Relaxed crystal structures

Na4Bi2O5 (P-1), relaxed in r2SCAN:
{"group": "P-1", "cell": {"a": 5.121, "b": 8.729, "c": 8.892, "alpha": 103.06, "beta": 106.33, "gamma": 107.01}, "sites": [["Na", "2i", 0.0907, 0.0043, 0.1752], ["Na", "2i", 0.105, 0.7, 0.5379], ["Na", "2i", 0.1243, 0.3804, 0.8719], ["Na", "2i", 0.3788, 0.7962, 0.9516], ["Bi", "2i", 0.3577, 0.4361, 0.2662], ["Bi", "2i", 0.387, 0.1246, 0.6294], ["O", "2i", 0.1424, 0.2248, 0.0587], ["O", "2i", 0.2067, 0.8742, 0.379], ["O", "2i", 0.2189, 0.5465, 0.7059], ["O", "2i", 0.3551, 0.9756, 0.7742], ["O", "2i", 0.3675, 0.6202, 0.1458]]}

Li3BiO4 (Pmn21), relaxed in r2SCAN:
{"group": "Pmn2_1", "cell": {"a": 6.539, "b": 5.646, "c": 5.136}, "sites": [["Li", "4b", 0.25, 0.3414, 0.995], ["Li", "2a", 0.5, 0.8147, 0.9966], ["Bi", "2a", 0, 0.8402, -0.0015], ["O", "4b", 0.2491, 0.668, 0.8745], ["O", "2a", 0, 0.1764, 0.8766], ["O", "2a", 0.5, 0.1639, 0.8914]]}

Li3BiO4 (Pnma), relaxed in r2SCAN:
{"group": "Pnma", "cell": {"a": 11.236, "b": 6.59, "c": 5.33}, "sites": [["Li", "8d", 0.1691, 0.5087, 0.3271], ["Li", "4c", 0.4149, 0.75, 0.174], ["Bi", "4c", 0.4159, 0.25, 0.324], ["O", "8d", 0.3296, 0.005, 0.2], ["O", "4c", 0.0832, 0.25, 0.2989], ["O", "4c", 0.0809, 0.75, 0.2028]]}

Rb3BiO4 (R3c), relaxed in r2SCAN:
{"group": "R3c", "cell": {"a": 10.445, "c": 11.236}, "sites": [["Rb", "18b", 0.0776, 0.3024, 0], ["Bi", "6a", 0, 0, 0.2068], ["O", "6a", 0, 0, 0.0284], ["O", "18b", 0.0694, 0.2095, 0.7576]]}
